Relaxed structures: amorphous Si39Mg34Al27 oxide

A learned potential made each cell by melting and quenching, and DFT then relaxed it at 0 K.

A cell of the glass, with its volume free (Al10Mg13O58Si15), relaxed in r2SCAN+rVV10:
96
Lattice="10.3405 0 0 0 10.3405 0 0 0 10.3405" pbc="T T T"
Mg 0.72 5.266 0
Al 5.512 2.547 0.257
O 8.722 7.946 0.289
Mg 2.386 3.217 0.351
O 3.385 10.275 0.519
O 6.305 4.255 0.624
Al 7.014 0.144 0.669
O 8.81 0.537 0.821
O 0.372 3.301 0.77
Si 7.192 7.605 0.802
Si 3.42 6.342 0.986
Mg 9.93 9.279 0.996
O 2.308 5.219 1.064
O 4.019 2.802 1.203
O 6.615 8.951 1.417
O 6.122 1.359 1.51
O 2.959 7.808 1.46
Si 2.745 9.39 1.663
O 9.923 5.595 1.758
Si 6.108 5.183 1.923
O 4.73 5.998 1.865
Si 10.045 4.031 2.045
O 7.277 6.394 1.952
O 1.17 9.653 1.986
O 8.589 3.279 2.274
Mg 4.457 1.564 2.635
Mg 8.763 1.24 2.66
O 3.624 9.919 2.998
O 9.166 8.788 3.073
Mg 9.219 6.681 3.242
O 6.326 4.288 3.268
O 0.45 3.76 3.461
Si 7.66 3.442 3.656
O 0.038 0.917 3.782
Al 0.363 9.501 3.76
O 2.651 2.149 4.014
O 7.574 1.918 4.078
O 1.799 8.544 4.177
Al 0.965 2.29 4.308
Si 3.158 9.335 4.461
O 4.961 1.49 4.602
O 0.433 6.26 4.638
O 6.434 8.936 4.554
O 8.507 4.389 4.681
O 3.365 5.237 4.681
Al 8.214 8.803 4.706
Al 10.31 4.585 5.123
O 8.371 7.077 5.138
O 4.015 8.112 5.052
Mg 2.293 6.791 5.154
Si 3.528 1.658 5.284
Mg 6.579 0.837 5.351
O 5.732 6.364 5.412
O 10.005 8.973 5.415
O 2.963 0.132 5.573
Si 5.573 8.013 5.578
O 0.679 3.108 5.838
Si 4.514 5.235 5.754
Mg 7.394 5.476 5.933
O 8.15 10.215 5.88
Al 10.034 7.238 6.072
O 5.451 4 6.216
O 3.368 2.417 6.72
O 9.884 5.444 6.704
O 1.35 7.647 6.971
Si 9.336 9.858 6.962
O 3.717 5.919 7.086
O 5.738 8.421 7.081
O 6.267 1.554 7.162
O 0.567 10.183 7.413
O 9.056 8.253 7.544
Al 4.948 2.783 7.569
Mg 1.438 2.9 7.676
O 7.662 4.928 7.82
Si 1.491 8.934 8.002
Si 9.25 4.779 8.058
O 8.693 0.604 8.174
O 9.884 3.375 8.436
O 2.97 9.511 8.368
Si 7.106 1.037 8.461
Si 3.52 5.297 8.571
O 4.788 4.265 8.714
O 2.128 4.508 8.835
Mg 5.268 8.511 8.883
O 4.51 1.791 9.097
Al 9.512 7.641 9.11
O 9.677 5.909 9.181
Al 3.112 0.714 9.32
O 1.668 1.73 9.342
Mg 6.436 5.189 9.262
O 6.502 10.089 9.315
O 0.681 8.504 9.432
O 7.096 2.246 9.54
Mg 9.86 1.861 9.722
O 3.756 6.509 9.676
O 6.401 7.075 9.833

A cell of the glass, with its volume free (Al10Mg13O58Si15), relaxed in r2SCAN+rVV10:
96
Lattice="10.435 0 0 0 10.435 0 0 0 10.435" pbc="T T T"
O 4.295 0.136 0.022
Si 5.923 0.221 0.039
Si 1.739 2.605 0.034
O 7.985 7.668 0.105
Si 3.872 4.673 0.266
O 8.891 2.629 0.494
Mg 6.971 3.121 0.719
O 5.537 7.656 0.704
O 2.819 7.957 0.672
Si 9.706 1.26 0.756
O 2.954 3.386 0.843
O 7.572 5.098 0.878
O 0.855 1.7 1.026
O 0.886 6.338 1.476
O 6.536 10.036 1.475
Al 7.063 8.135 1.624
O 4.188 5.377 1.712
Al 4.18 7.184 1.712
Si 1.728 7.713 1.912
O 9.331 0.431 2.091
O 0.713 8.926 2.154
Si 7.547 4.977 2.536
O 8.519 8.42 2.576
O 6.803 3.554 2.699
Si 9.722 9.447 2.825
Mg 3.348 3.945 2.935
Al 0.278 5.464 2.905
O 4.552 0.405 3.016
O 6.747 6.306 3.012
O 2.924 7.429 2.998
O 9.045 5.049 3.096
Si 6.031 10.208 3.055
O 5.859 8.575 3.242
O 1.403 4.206 3.305
O 2.673 1.972 3.642
O 6.99 0.65 3.958
O 0.346 6.644 4.18
Si 3.664 0.858 4.313
Al 1.297 2.813 4.342
Mg 6.167 2.76 4.393
Al 6.291 7.306 4.39
O 9.971 9.784 4.386
O 4.62 4.204 4.453
O 10.205 2.139 4.864
Mg 8.672 0.799 5.03
O 2.983 10.075 5.111
Mg 9.04 6.254 5.249
O 4.695 1.659 5.315
O 7.727 7.767 5.292
Al 1.413 6.546 5.513
O 5.075 6.684 5.467
Mg 1.088 9.874 5.562
Si 4.342 5.239 5.663
O 7.921 4.813 5.83
O 2.791 5.619 5.784
O 7.301 2.287 5.99
O 1.888 2.991 6.057
O 5.686 9.246 6.079
O 1.71 8.107 6.412
Mg 3.908 8.532 6.452
Si 7.203 8.777 6.484
Mg 6.021 0.754 6.595
Al 0.375 2.249 6.558
O 0.015 6.351 6.701
O 7.934 10.219 6.705
Mg 3.655 2.585 6.782
Si 8.023 3.529 6.763
O 0.702 0.652 7.017
O 4.771 4.415 7.072
O 9.529 3.124 7.345
Si 0.533 7.617 7.576
O 4.37 1.016 7.861
O 7.325 7.974 7.858
O 10.038 8.805 7.993
O 7.334 3.698 8.257
O 4.439 7.757 8.371
Al 5.854 4.59 8.483
Mg 0.724 10.305 8.728
O 2.573 9.521 8.812
Mg 8.407 9.504 8.804
O 1.362 7.147 8.86
Si 3.486 0.421 9.08
O 6.593 6.055 9.156
Al 6.037 7.839 9.174
O 2.333 1.582 9.337
Mg 9.346 3.589 9.259
Al 2.978 7.678 9.34
O 6.474 9.602 9.396
O 9.358 5.563 9.497
O 0.865 3.7 9.698
O 3.065 5.706 9.795
O 9.641 0.303 9.868
O 5.145 4.01 9.981
Mg 0.908 5.63 9.976
Si 7.985 6.122 10.072
O 6.44 1.65 10.209

A cell of the glass, with its volume free (Al10Mg13O58Si15), relaxed in r2SCAN+rVV10:
96
Lattice="10.3983 0 0 0 10.3983 0 0 0 10.3983" pbc="T T T"
O 8.579 7.533 0.054
O 5.528 7.976 0.245
Si 9.166 9.035 0.198
Mg 10.092 2.42 0.273
O 1.292 0.875 0.496
O 3.576 4.72 0.516
O 0.816 6.514 0.594
O 3.886 10.353 0.949
O 1.882 8.769 1.192
O 8.443 1.86 1.309
Si 6.987 2.605 1.358
Si 2.258 10.332 1.361
O 9.894 4.192 1.471
O 9.451 9.541 1.7
Si 1.45 7.33 1.84
O 6.207 1.216 1.852
Al 7.897 0.177 2.028
Al 3.35 4.237 2.145
O 2.894 6.675 2.282
Al 4.517 0.96 2.408
O 3.829 2.593 2.452
O 6.8 3.747 2.481
O 2.512 0.481 2.849
O 7.008 9.181 2.772
Si 0.07 4.108 2.948
O 1.728 4.168 2.916
O 0.52 7.485 3.132
O 4.43 5.052 3.355
Mg 2.028 2.242 3.527
O 10.381 2.525 3.542
Si 3.811 6.584 3.648
O 5.008 7.634 3.633
Mg 9.891 9.123 3.597
O 8.715 0.464 3.672
O 4.834 10.259 3.822
Al 5.811 3.999 3.859
Si 5.903 8.983 3.906
O 9.818 5.054 4.044
Si 9.244 1.739 4.463
O 5.332 2.532 4.735
Mg 0.826 6.356 4.704
O 1.146 9.827 4.662
Mg 3.03 10.257 4.777
O 2.847 6.613 4.909
O 8.032 2.642 4.996
O 2.783 1.917 5.263
O 6.42 4.924 5.27
Mg 8.396 4.61 5.37
O 6.438 8.843 5.452
O 9.478 8.996 5.723
O 10.025 1.221 5.829
Si 4.112 2.568 5.843
Mg 6.607 1.49 5.929
Si 0.248 10.068 5.961
O 4.137 4.131 6.361
O 0.957 5.54 6.419
O 8.78 6.315 6.449
O 3.659 9.409 6.419
Mg 8.008 8.079 6.463
Si 5.571 4.946 6.691
Mg 2.769 6.099 6.873
O 4.774 1.622 6.988
O 9.373 3.947 6.984
Mg 5.235 8.333 6.999
O 5.044 6.397 7.093
Si 9.957 5.432 7.208
O 1.114 10.129 7.326
O 7.619 0.917 7.449
Mg 9.182 2.134 7.464
O 1.858 7.791 7.622
Si 2.72 9.149 7.713
O 6.471 4.109 7.798
O 6.971 8.506 8.224
Al 4.122 1.337 8.603
O 2.959 5.438 8.692
O 10.165 5.967 8.722
O 3.945 8.378 8.746
Al 7.098 10.291 8.716
O 2.779 0.1 8.824
O 10.118 1.556 8.962
Al 0.908 0.354 9.12
O 3.378 2.769 9.134
O 5.431 0.282 9.207
Mg 0.868 7.427 9.196
Si 7.049 4.325 9.364
Si 2.693 4.141 9.624
O 0.037 9.188 9.578
O 8.615 4.23 9.7
O 6.408 5.8 9.662
Mg 4.407 6.388 9.699
Al 6.974 7.474 9.796
O 1.124 3.898 9.981
Al 4.634 9.34 10.076
O 6.404 3.135 10.31
Al 10.165 5.09 10.294
O 7.891 10.038 10.271

A cell of the glass, with its volume free (Al12Mg13O61Si15), relaxed in r2SCAN+rVV10:
101
Lattice="10.59 0 0 0 10.59 0 0 0 10.59" pbc="T T T"
O 2.619 5.25 0.148
O 9.507 4.454 0.424
Al 7.19 1.192 0.556
O 3.126 2.276 0.581
O 8.479 0.159 0.769
O 7.557 2.798 1.017
O 0.579 7.627 1.093
Si 9.98 0.059 1.234
O 4.916 4.6 1.165
Si 1.53 1.989 1.311
Mg 2.29 6.784 1.273
Al 7.054 7.424 1.346
Si 8.393 4.084 1.544
O 2.086 0.433 1.65
O 7.232 5.261 1.607
O 5.827 0.815 1.675
O 8.78 7.157 1.727
Mg 4.621 2.53 1.768
O 10.459 1.451 1.969
O 6.834 9.011 2.053
Si 10.101 7.88 2.249
O 1.624 3.208 2.438
O 5.509 6.842 2.354
O 9.989 9.516 2.411
Si 5.843 5.194 2.526
Si 5.985 10.136 2.777
O 4.479 9.494 3.043
O 8.975 4.02 3.052
O 2.861 7.08 3.093
O 5.36 3.671 3.232
Mg 2.953 0.105 3.324
Al 4.396 7.746 3.463
Mg 9.521 2.209 3.609
O 3.973 1.715 3.699
O 10.51 7.551 3.756
Si 1.519 3.783 3.933
O 6.517 5.456 4.105
O 0.7 5.103 4.157
Mg 10.329 9.593 4.342
O 6.565 10.505 4.287
O 7.51 2.295 4.4
Si 4.325 3.085 4.445
O 3.015 4.041 4.545
Mg 1.55 6.816 4.53
O 1.505 0.045 4.607
O 9.171 0.505 4.581
Mg 9.396 5.608 4.576
O 0.701 2.579 4.787
Al 6.918 3.867 4.825
Si 7.683 0.834 5.069
O 4.833 7.708 5.192
O 8.356 7.283 5.334
Si 1.361 1.32 5.614
Mg 6.523 6.799 5.602
O 5.327 3.366 5.715
O 8.221 4.462 5.846
O 2.13 8.021 5.891
O 10.248 8.957 6.143
O 2.808 1.883 6.245
O 10.448 6.327 6.506
Si 9.406 7.638 6.512
Al 3.752 8.268 6.477
O 7.626 0.934 6.746
Al 1.276 9.354 6.764
O 3.258 9.983 6.822
O 0.652 0.657 6.875
Si 3.326 0.875 7.453
Al 7.837 4.773 7.512
O 6.661 6.081 7.514
Mg 5.164 3.243 7.708
O 4.897 1.186 7.773
O 6.253 8.924 7.794
O 7.089 3.215 8.024
O 8.755 7.782 7.965
Si 7.847 1.775 8.147
Al 0.184 5.669 8.11
O 3.789 7.619 8.073
O 0.93 4.14 8.542
Al 7.104 7.552 8.469
O 1.16 9.298 8.469
Al 5.751 10.365 8.545
O 9.165 4.93 8.617
O 9.335 2.015 8.748
O 2.529 1.141 8.827
Mg 0.5 0.633 8.867
O 4.315 4.18 9.152
O 6.948 0.925 9.319
O 0.29 6.864 9.356
Al 10.142 3.506 9.558
Si 3.966 8.094 9.576
Mg 2.404 3.422 9.656
O 4.625 9.648 9.756
Al 0.892 8.425 9.957
O 7.358 7.282 10.191
Mg 9.199 6.383 10.314
O 4.714 6.796 10.276
Si 4.194 5.221 10.406
Mg 3.093 0.194 10.547
O 0.755 2.407 10.453
O 2.648 8.35 10.509
O 0.225 10.093 10.551

A cell of the glass, with its volume free (Al10Mg14O61Si16), relaxed in r2SCAN+rVV10:
101
Lattice="10.494 0 0 0 10.494 0 0 0 10.494" pbc="T T T"
Al 7.553 1.757 0.411
O 2.008 9.071 0.375
Si 0.719 10.044 0.398
Mg 6.883 6.246 0.539
Al 3.81 5.21 0.8
O 7.427 0.012 0.939
O 2.672 6.574 0.971
O 8.145 7.613 0.973
Si 4.302 0.251 1.497
O 1.227 3.568 1.528
O 5.311 5.708 1.564
O 4.433 9.11 1.613
Mg 1.312 1.679 1.732
O 8.022 2.836 1.672
O 0.355 7.342 1.704
O 0.174 10.444 1.867
O 3.039 0.907 2.231
Al 9.169 6.988 2.226
O 5.577 0.86 2.366
O 3.587 4.347 2.377
O 8.535 5.342 2.544
Al 1.812 6.834 2.53
Si 6.89 10.363 2.488
Si 7.82 3.911 2.841
Si 1.982 4.039 2.835
O 6.255 4.113 3.204
Si 4.988 5.135 3.19
Al 4.823 8.362 3.247
O 6.478 9.002 3.19
O 8.105 0.497 3.386
O 2.955 7.818 3.41
O 1.521 5.424 3.489
Mg 10.197 9.874 3.648
O 9.318 7.983 3.772
O 1.888 2.752 3.865
O 5.246 6.682 3.853
Mg 3.35 1.222 4.233
O 8.322 3.108 4.245
Si 8.439 1.502 4.631
O 1.313 9.513 4.603
O 4.062 9.661 4.591
O 10.047 1.221 4.728
O 4.2 4.591 4.665
Si 2.662 8.728 4.761
O 4.949 1.963 5.139
Al 0.787 2.384 5.205
Si 9.274 7.266 5.236
O 8.105 6.195 5.383
O 0.196 6.539 5.538
Mg 6.191 6.483 5.608
Si 4.992 3.498 5.705
O 10.465 3.827 5.78
Mg 5.74 0.196 5.85
O 7.613 1.025 5.907
O 2.055 1.383 5.94
O 6.335 4.364 5.922
O 2.836 7.727 6.038
Mg 8.234 4.22 6.076
O 6.445 8.819 6.147
Mg 3.422 5.587 6.26
Si 0.345 5.239 6.502
O 9.104 8.417 6.457
O 4.068 3.684 7.017
O 1.781 5.2 7.157
O 4.822 6.63 7.172
Si 7.587 8.565 7.213
Si 1.802 0.715 7.384
O 1.608 9.587 7.495
O 9.638 5.43 7.624
O 8.126 3.135 7.696
Al 2.814 8.267 7.718
O 0.264 1.144 7.785
O 5.592 0.758 7.874
Mg 7.582 1.252 7.93
Mg 10.117 9.588 7.899
O 7.244 7.175 8.02
O 3.046 1.159 8.335
O 8.058 9.684 8.315
Si 5.774 6.513 8.453
O 4.055 9.202 8.587
Si 4.366 0.28 8.794
Mg 4.651 3.335 8.819
O 5.995 4.944 8.804
Al 7.312 3.841 9.014
O 2.346 7.233 9.03
Mg 1.946 5.128 9.084
O 0.233 3.688 9.229
Si 9.782 5.023 9.224
Al 10.381 1.991 9.306
O 8.791 1.449 9.704
O 6.389 2.595 9.851
O 3.457 4.328 9.9
O 0.267 6.098 9.866
O 5.418 7.171 9.878
O 10.249 9.128 9.897
O 8.345 4.928 9.953
O 1.013 1.065 10.325
Mg 8.287 9.143 10.308
O 4.483 0.577 10.398
Mg 3.802 8.171 10.427
Al 1.179 7.46 10.479

A cell of the glass, with its volume free (Al10Mg13O58Si15), relaxed in r2SCAN+rVV10:
96
Lattice="10.4572 0 0 0 10.4572 0 0 0 10.4572" pbc="T T T"
O 2.128 0.087 0.405
Si 5.965 0.907 0.514
O 2.48 7.444 0.637
O 4.388 1.324 0.668
O 9.362 9.746 0.817
O 4.949 8.46 0.861
Mg 0.972 8.796 0.861
O 8.552 4.549 0.96
Mg 8.345 6.426 1.044
O 2.685 4.081 1.275
O 4.57 5.963 1.345
Si 3.101 0.791 1.508
Si 3.821 7.398 1.478
O 0.146 3.532 1.789
O 6.392 0.569 2.047
O 5.856 3.882 2.03
Si 9.057 3.677 2.313
Mg 8.472 0.222 2.448
O 2.282 1.798 2.425
O 8.327 2.25 2.362
O 6.811 6.31 2.441
Al 1.684 3.422 2.525
Si 5.484 5.354 2.553
O 8.941 7.402 2.581
O 1.192 8.586 2.716
O 3.499 10.2 2.68
Mg 6.51 2.39 3.107
O 3.849 7.808 3.107
Mg 5.324 9.67 3.232
Si 7.562 7.342 3.518
Al 10.21 8.102 3.504
O 6.922 8.779 3.496
O 9.039 4.473 3.705
Al 2.434 9.162 3.781
O 9.567 9.703 3.839
O 4.873 5.558 4.022
O 1.682 3.398 4.312
Mg 2.755 1.621 4.385
O 4.549 2.512 4.454
O 1.529 0.093 4.698
O 9.777 1.635 4.656
O 0.003 6.956 4.747
Si 10.349 0.206 4.904
O 6.934 1.74 4.94
O 7.87 6.666 4.923
Al 3.919 7.004 4.851
O 4.78 0.006 5.013
Al 9.256 5.516 5.137
O 2.53 8.167 5.209
Mg 4.101 4.291 5.333
Si 5.415 1.483 5.425
O 2.867 5.788 5.572
Mg 8.593 2.474 5.868
Si 1.307 3.677 5.934
Al 1.392 6.747 5.855
O 0.435 5.052 6.035
O 5.033 7.673 6.094
O 8.23 4.381 6.298
O 9.859 9.943 6.381
O 2.773 3.326 6.562
O 5.496 4.321 6.736
O 0.328 2.663 6.776
O 5.098 1.497 7.011
O 6.859 9.165 7.035
Mg 4.681 9.941 6.971
Si 6.955 4.779 7.236
Si 6.168 7.68 7.219
Al 8.275 10.134 7.319
O 0.869 7.5 7.378
O 7.077 6.392 7.507
O 8.084 1.376 7.598
Mg 4.258 3.083 7.802
Al 0.329 9.133 7.774
O 1.052 0.443 8.247
Al 0.648 2.173 8.419
O 9.122 9.212 8.632
O 3.608 10.105 8.553
O 7.169 4.045 8.714
O 5.405 7.907 8.7
Al 7.985 2.467 8.98
Si 2.215 10.225 9.233
O 9.684 2.681 9.346
Mg 1.354 6.905 9.327
O 1.286 8.872 9.339
O 2.03 2.575 9.456
O 4.156 4.05 9.516
O 1.444 5.017 9.628
O 6.259 10.156 9.922
Si 2.633 3.973 10.117
Si 5.942 8.575 10.058
Si 8.976 8.644 10.177
O 6.765 2.126 10.27
Mg 10.257 4.196 10.405
O 9.913 7.315 10.387
O 7.453 7.949 10.393
Mg 5.887 3.937 10.451
